Relaxed crystal structures

GdYO2 (P63/mmc), relaxed in BEEF-vdW:
{"group": "P6_3/mmc", "cell": {"a": 3.616, "c": 13.248}, "sites": [["Gd", "2c", "1/3", "2/3", 0.25], ["Y", "2a", 0, 0, 0], ["O", "4f", "1/3", "2/3", 0.0797]]}
